Relaxed structures: SrHfO3/SrTiO3 on KTaO3(001)

Each layer is strained to the substrate's lattice, and an alloy is one ordered cell. In a superlattice, the layers' middles were held while the interfaces relaxed.

A superlattice of the two layers (Hf11O72Sr24Ti13), relaxed in r2SCAN:
120
Lattice="5.643 0 0 0 5.643 0 0 -0.0097 48.0697" pbc="T T T"
Hf 0.001 0.02 0.085
Ti 2.832 2.843 0.094
O 3.995 1.256 0.182
O 4.389 4 0.188
Sr 0.022 2.822 2.077
O 2.694 2.828 2.07
O 0.133 5.638 2.132
Sr 2.809 5.639 2.077
O 4.566 1.739 4.121
O 3.9 4.56 4.125
O 1.759 1.062 4.245
Hf 2.816 2.815 4.175
O 1.067 3.881 4.248
Hf 0.008 5.637 4.204
O 5.583 0.008 6.285
O 2.884 2.827 6.272
Sr 5.624 2.804 6.279
Sr 2.84 5.626 6.279
O 3.892 1.067 8.389
O 1.071 1.747 8.353
Hf 2.821 2.818 8.371
O 4.572 3.889 8.389
O 1.751 4.569 8.353
Hf 0 5.639 8.371
Sr 0.008 2.817 10.464
O 2.793 2.817 10.464
O 0.029 5.639 10.464
Sr 2.814 5.639 10.464
O 4.572 1.746 12.539
O 3.892 4.567 12.539
O 1.751 1.065 12.575
Hf 2.821 2.816 12.557
O 1.071 3.887 12.575
Hf 0 5.638 12.557
O 2.85 2.815 14.65
Sr 5.635 2.815 14.65
Sr 2.829 5.637 14.65
O 5.614 5.637 14.65
O 1.067 1.747 16.704
Hf 2.816 2.816 16.743
O 1.755 4.569 16.703
Hf 0.005 5.637 16.743
O 3.899 1.071 16.782
O 4.565 3.892 16.78
Sr 2.804 0 18.838
Sr 0.019 2.823 18.837
O 2.721 2.804 18.835
O 0.099 5.621 18.835
O 4.571 1.733 20.84
O 3.894 4.554 20.845
Hf 2.826 2.8 20.923
Hf 5.639 5.622 20.923
O 1.746 1.059 21.013
O 1.076 3.881 21.018
O 5.497 0.036 23.01
O 2.96 2.845 23.01
Sr 5.633 2.73 23.053
Sr 2.838 5.553 23.051
O 1.417 4.273 24.842
O 1.402 1.447 24.851
Ti 2.828 2.678 24.939
Ti 0.015 5.499 24.937
O 4.185 1.402 25.047
O 4.277 4.218 25.035
O 0.121 0.015 26.871
Sr 0.048 2.737 26.884
O 2.65 2.854 26.87
Sr 2.865 5.553 26.877
O 4.167 1.388 28.691
O 4.224 4.182 28.703
Ti 2.935 2.784 28.788
Ti 0.116 5.609 28.807
O 1.354 1.409 28.899
O 1.393 4.258 28.907
O 5.472 -0.004 30.729
Sr 0.034 2.806 30.744
O 2.946 2.809 30.728
Sr 2.864 5.627 30.738
O 1.411 1.401 32.556
O 1.411 4.223 32.556
Ti 2.821 2.812 32.655
Ti 0 5.633 32.655
O 4.232 1.401 32.754
O 4.232 4.222 32.754
Sr 0.004 2.812 34.582
O 2.675 2.812 34.582
O 0.147 5.633 34.582
Sr 2.817 5.633 34.582
O 4.232 1.401 36.409
O 4.232 4.222 36.409
Ti 2.821 2.812 36.509
Ti 0 5.633 36.509
O 1.411 1.401 36.608
O 1.411 4.223 36.608
O 2.968 2.812 38.435
Sr 5.639 2.812 38.435
Sr 2.826 5.633 38.435
O 5.496 5.633 38.435
O 1.436 1.328 40.259
O 1.385 4.15 40.258
Ti 0.005 0.118 40.361
Ti 2.816 2.94 40.375
O 4.292 1.411 40.472
O 4.174 4.234 40.471
Sr 2.82 0.112 42.287
O 2.661 2.759 42.295
Sr 0.004 2.935 42.285
O 0.16 5.577 42.288
O 4.287 1.417 44.109
O 4.176 4.234 44.105
Ti 0.005 0.137 44.2
Ti 2.82 2.958 44.24
O 1.424 1.348 44.327
O 1.399 4.168 44.326
Sr 2.833 0.084 46.127
Sr 5.638 2.896 46.125
O 5.474 5.585 46.113
O 2.976 2.785 46.172
O 1.25 1.643 48.05
O 1.648 4.387 48.054
